Li4Be4AsP3 (Imm2)

Li4Be4AsP3 was modelled from NaBeP (P63/mmc; itself a constructed crystal) by replacing 25% of the P by As in an ordered pattern, then replacing Na by Li.

Method
Structure relaxed by HSE06 in a DFT program. Relaxed separately: r2SCAN, the machine-learned potential PET-MAD-S 1.6 and the hybrid HSE12.

Computing times, on virtual CPUs of a shared AMD EPYC server
Method | k-points | One run
HSE06 | 7×7×7 | 54 s on 6 CPUs
r2SCAN | 7×7×7 | 86 s on 1 CPU
HSE12 | 4×4×4 | 80 s on 1 CPU
PET-MAD-S 1.6 | n/a | under 1 s on 1 CPU
One run is the wall time to compute the 12-atom cell from scratch, at fixed geometry with those k-points, plus any analysis of its bands, orbitals and charges, which differs between methods. Semilocal runs correct the energies, forces and stresses of HSE12 for a coarse k-mesh, and a single run's time leaves them out.

The formation energy's elemental references include orthorhombic P. HSE12 is a refit of the screened hybrid HSE06, with more exact exchange.

Structure
data_Li4Be4AsP3
_symmetry_space_group_name_H-M 'Imm2'
_symmetry_Int_Tables_number 44
_cell_length_a 3.649
_cell_length_b 14.865
_cell_length_c 6.32
_cell_angle_alpha 90
_cell_angle_beta 90
_cell_angle_gamma 90
loop_
_atom_site_label
_atom_site_fract_x
_atom_site_fract_y
_atom_site_fract_z
Be1 0 0.2489 0.6665
Be2 0 0 0.3263
Be3 0 0.5 0.3412
Li1 0 0.1269 0.0026
Li2 0 0.374 0.9968
As1 0 0 0.6666
P1 0.5 0 0.1675
P2 0 0.2498 0.3332

Properties
Property | HSE06 | r2SCAN | PET-MAD-S 1.6 | HSE12
Band gap (eV) | 1.99 | 1.67 | n/a | 2.26
Formation energy (eV/atom) | −0.599 | −0.613 | −0.606 | n/a
Volume per atom (Å³) | 14.28 | 14.48 | 14.54 | 14.29
Bulk modulus (GPa) | n/a | n/a | 61 | 58
Harmonic-mean electron mass (m_e) | n/a | 0.334 | n/a | 0.312
Harmonic-mean hole mass (m_e) | n/a | 0.41 | n/a | 0.40
Shear modulus (GPa) | n/a | n/a | 42 | 44
Debye temperature from elasticity (K) | n/a | n/a | 592 | 600

In HSE06 the gap is indirect.

Stability
At 0 K, HSE06 finds no imaginary vibration at the zone centre.